Relaxed structures from a DFT study of CaF2 (Fm-3m); fluorite-type structure, in tension along [110]

They can include metastable forms, forms that only their symmetry keeps from distorting, and reference structures, such as a clean host or a free molecule. Many lattices were held, and may come from another functional.

The crystal (CaF2), relaxed in r2SCAN with its tensile strain held at 1% and its other strains free:
{"group": "Immm", "cell": {"a": 3.825, "b": 3.882, "c": 5.428}, "sites": [["Ca", "2a", 0, 0, 0], ["F", "4j", 0, 0.5, 0.249]]}

The crystal (CaF2), relaxed in r2SCAN with its tensile strain held at 2.5% and its other strains free:
{"group": "Immm", "cell": {"a": 3.8, "b": 3.939, "c": 5.418}, "sites": [["Ca", "2a", 0, 0, 0], ["F", "4j", 0, 0.5, 0.2477]]}

The crystal (CaF2), relaxed in r2SCAN with its tensile strain held at 5% and its other strains free:
{"group": "Immm", "cell": {"a": 3.76, "b": 4.035, "c": 5.405}, "sites": [["Ca", "2a", 0, 0, 0], ["F", "4j", 0, 0.5, 0.2459]]}

The crystal (CaF2), relaxed in r2SCAN with its tensile strain held at 7.5% and its other strains free:
{"group": "Immm", "cell": {"a": 3.723, "b": 4.131, "c": 5.394}, "sites": [["Ca", "2a", 0, 0, 0], ["F", "4j", 0, 0.5, 0.2446]]}

The crystal (CaF2), relaxed in r2SCAN with its tensile strain held at 10% and its other strains free:
{"group": "Immm", "cell": {"a": 3.689, "b": 4.227, "c": 5.391}, "sites": [["Ca", "2a", 0, 0, 0], ["F", "4j", 0, 0.5, 0.2436]]}

The crystal (CaF2), relaxed in r2SCAN with its tensile strain held at 12.5% and its other strains free:
{"group": "Immm", "cell": {"a": 3.661, "b": 4.323, "c": 5.387}, "sites": [["Ca", "2a", 0, 0, 0], ["F", "4j", 0, 0.5, 0.2431]]}

The crystal (CaF2), relaxed in r2SCAN with its tensile strain held at 15% and its other strains free:
{"group": "Immm", "cell": {"a": 3.633, "b": 4.42, "c": 5.391}, "sites": [["Ca", "2a", 0, 0, 0], ["F", "4j", 0, 0.5, 0.2427]]}

The crystal (CaF2), relaxed in r2SCAN with its tensile strain held at 17.5% and its other strains free:
{"group": "Immm", "cell": {"a": 3.613, "b": 4.516, "c": 5.39}, "sites": [["Ca", "2a", 0, 0, 0], ["F", "4j", 0, 0.5, 0.2428]]}

The crystal (CaF2), relaxed in r2SCAN with its tensile strain held at 20% and its other strains free:
{"group": "Immm", "cell": {"a": 3.592, "b": 4.612, "c": 5.395}, "sites": [["Ca", "2a", 0, 0, 0], ["F", "4j", 0, 0.5, 0.243]]}

The crystal (CaF2), relaxed in r2SCAN with its tensile strain held at 22.5% and its other strains free:
{"group": "Immm", "cell": {"a": 3.575, "b": 4.708, "c": 5.401}, "sites": [["Ca", "2a", 0, 0, 0], ["F", "4j", 0, 0.5, 0.2435]]}

The crystal (CaF2), relaxed in r2SCAN with its tensile strain held at 30% and its other strains free:
{"group": "Immm", "cell": {"a": 3.53, "b": 4.996, "c": 5.436}, "sites": [["Ca", "2a", 0, 0, 0], ["F", "4j", 0, 0.5, 0.2452]]}

The crystal (CaF2), relaxed in r2SCAN with its tensile strain held at 32.5% and its other strains free:
{"group": "Immm", "cell": {"a": 3.517, "b": 5.092, "c": 5.448}, "sites": [["Ca", "2a", 0, 0, 0], ["F", "4j", 0, 0.5, 0.2461]]}

The crystal (CaF2), relaxed in r2SCAN with its tensile strain held at 27.5% and its other strains free:
{"group": "Immm", "cell": {"a": 3.542, "b": 4.9, "c": 5.424}, "sites": [["Ca", "2a", 0, 0, 0], ["F", "4j", 0, 0.5, 0.2446]]}

The crystal (CaF2), relaxed in r2SCAN with its tensile strain held at 25% and its other strains free:
{"group": "Immm", "cell": {"a": 3.556, "b": 4.804, "c": 5.413}, "sites": [["Ca", "2a", 0, 0, 0], ["F", "4j", 0, 0.5, 0.2438]]}

The crystal (CaF2), relaxed in PBEsol with its tensile strain held at 1% and its other strains free:
{"group": "Immm", "cell": {"a": 3.813, "b": 3.869, "c": 5.411}, "sites": [["Ca", "2a", 0, 0, 0], ["F", "4j", 0, 0.5, 0.2491]]}

The crystal (CaF2), relaxed in PBEsol with its tensile strain held at 2.5% and its other strains free:
{"group": "Immm", "cell": {"a": 3.786, "b": 3.927, "c": 5.401}, "sites": [["Ca", "2a", 0, 0, 0], ["F", "4j", 0, 0.5, 0.2478]]}

The crystal (CaF2), relaxed in PBEsol with its tensile strain held at 5% and its other strains free:
{"group": "Immm", "cell": {"a": 3.745, "b": 4.022, "c": 5.389}, "sites": [["Ca", "2a", 0, 0, 0], ["F", "4j", 0, 0.5, 0.2461]]}

The crystal (CaF2), relaxed in PBEsol with its tensile strain held at 7.5% and its other strains free:
{"group": "Immm", "cell": {"a": 3.707, "b": 4.118, "c": 5.379}, "sites": [["Ca", "2a", 0, 0, 0], ["F", "4j", 0, 0.5, 0.2448]]}

The crystal (CaF2), relaxed in PBEsol with its tensile strain held at 10% and its other strains free:
{"group": "Immm", "cell": {"a": 3.673, "b": 4.214, "c": 5.376}, "sites": [["Ca", "2a", 0, 0, 0], ["F", "4j", 0, 0.5, 0.2439]]}

The crystal (CaF2), relaxed in PBEsol with its tensile strain held at 12.5% and its other strains free:
{"group": "Immm", "cell": {"a": 3.644, "b": 4.31, "c": 5.373}, "sites": [["Ca", "2a", 0, 0, 0], ["F", "4j", 0, 0.5, 0.2435]]}

The crystal (CaF2), relaxed in PBEsol with its tensile strain held at 15% and its other strains free:
{"group": "Immm", "cell": {"a": 3.616, "b": 4.405, "c": 5.377}, "sites": [["Ca", "2a", 0, 0, 0], ["F", "4j", 0, 0.5, 0.2431]]}

The crystal (CaF2), relaxed in PBEsol with its tensile strain held at 17.5% and its other strains free:
{"group": "Immm", "cell": {"a": 3.596, "b": 4.501, "c": 5.378}, "sites": [["Ca", "2a", 0, 0, 0], ["F", "4j", 0, 0.5, 0.2434]]}

The crystal (CaF2), relaxed in PBEsol with its tensile strain held at 20% and its other strains free:
{"group": "Immm", "cell": {"a": 3.574, "b": 4.597, "c": 5.384}, "sites": [["Ca", "2a", 0, 0, 0], ["F", "4j", 0, 0.5, 0.2436]]}

The crystal (CaF2), relaxed in PBEsol with its tensile strain held at 22.5% and its other strains free:
{"group": "Immm", "cell": {"a": 3.553, "b": 4.693, "c": 5.395}, "sites": [["Ca", "2a", 0, 0, 0], ["F", "4j", 0, 0.5, 0.244]]}

The crystal (CaF2), relaxed in PBEsol with its tensile strain held at 27.5% and its other strains free:
{"group": "Immm", "cell": {"a": 3.523, "b": 4.884, "c": 5.418}, "sites": [["Ca", "2a", 0, 0, 0], ["F", "4j", 0, 0.5, 0.2454]]}

The crystal (CaF2), relaxed in PBEsol with its tensile strain held at 30% and its other strains free:
{"group": "Immm", "cell": {"a": 3.509, "b": 4.98, "c": 5.431}, "sites": [["Ca", "2a", 0, 0, 0], ["F", "4j", 0, 0.5, 0.2464]]}

The crystal (CaF2), relaxed in PBEsol with its tensile strain held at 25% and its other strains free:
{"group": "Immm", "cell": {"a": 3.537, "b": 4.788, "c": 5.405}, "sites": [["Ca", "2a", 0, 0, 0], ["F", "4j", 0, 0.5, 0.2446]]}

The crystal (CaF2), relaxed in RPBE with its tensile strain held at 1% and its other strains free:
{"group": "Immm", "cell": {"a": 3.944, "b": 4.005, "c": 5.602}, "sites": [["Ca", "2a", 0, 0, 0], ["F", "4j", 0, 0.5, 0.2494]]}

The crystal (CaF2), relaxed in RPBE with its tensile strain held at 2.5% and its other strains free:
{"group": "Immm", "cell": {"a": 3.913, "b": 4.065, "c": 5.596}, "sites": [["Ca", "2a", 0, 0, 0], ["F", "4j", 0, 0.5, 0.2487]]}

The crystal (CaF2), relaxed in RPBE with its tensile strain held at 5% and its other strains free:
{"group": "Immm", "cell": {"a": 3.865, "b": 4.164, "c": 5.59}, "sites": [["Ca", "2a", 0, 0, 0], ["F", "4j", 0, 0.5, 0.248]]}

The crystal (CaF2), relaxed in RPBE with its tensile strain held at 7.5% and its other strains free:
{"group": "Immm", "cell": {"a": 3.822, "b": 4.263, "c": 5.588}, "sites": [["Ca", "2a", 0, 0, 0], ["F", "4j", 0, 0.5, 0.2474]]}

The crystal (CaF2), relaxed in RPBE with its tensile strain held at 10% and its other strains free:
{"group": "Immm", "cell": {"a": 3.785, "b": 4.362, "c": 5.59}, "sites": [["Ca", "2a", 0, 0, 0], ["F", "4j", 0, 0.5, 0.2473]]}

The crystal (CaF2), relaxed in RPBE with its tensile strain held at 12.5% and its other strains free:
{"group": "Immm", "cell": {"a": 3.75, "b": 4.461, "c": 5.595}, "sites": [["Ca", "2a", 0, 0, 0], ["F", "4j", 0, 0.5, 0.2474]]}

The crystal (CaF2), relaxed in RPBE with its tensile strain held at 15% and its other strains free:
{"group": "Immm", "cell": {"a": 3.721, "b": 4.56, "c": 5.604}, "sites": [["Ca", "2a", 0, 0, 0], ["F", "4j", 0, 0.5, 0.2478]]}

The crystal (CaF2), relaxed in RPBE with its tensile strain held at 17.5% and its other strains free:
{"group": "Immm", "cell": {"a": 3.692, "b": 4.659, "c": 5.614}, "sites": [["Ca", "2a", 0, 0, 0], ["F", "4j", 0, 0.5, 0.2484]]}

The crystal (CaF2), relaxed in RPBE with its tensile strain held at 20% and its other strains free:
{"group": "Immm", "cell": {"a": 3.668, "b": 4.759, "c": 5.627}, "sites": [["Ca", "2a", 0, 0, 0], ["F", "4j", 0, 0.5, 0.2491]]}

The crystal (CaF2), relaxed in RPBE with its tensile strain held at 22.5% and its other strains free:
{"group": "Immm", "cell": {"a": 3.647, "b": 4.858, "c": 5.643}, "sites": [["Ca", "2a", 0, 0, 0], ["F", "4j", 0, 0.5, 0.25]]}

The crystal (CaF2), relaxed in RPBE with its tensile strain held at 27.5% and its other strains free:
{"group": "Immm", "cell": {"a": 3.614, "b": 5.056, "c": 5.681}, "sites": [["Ca", "2a", 0, 0, 0], ["F", "4j", 0, 0.5, 0.2521]]}

The crystal (CaF2), relaxed in RPBE with its tensile strain held at 30% and its other strains free:
{"group": "Immm", "cell": {"a": 3.598, "b": 5.155, "c": 5.705}, "sites": [["Ca", "2a", 0, 0, 0], ["F", "4j", 0, 0.5, 0.2532]]}

The crystal (CaF2), relaxed in RPBE with its tensile strain held at 25% and its other strains free:
{"group": "Immm", "cell": {"a": 3.629, "b": 4.957, "c": 5.661}, "sites": [["Ca", "2a", 0, 0, 0], ["F", "4j", 0, 0.5, 0.2509]]}
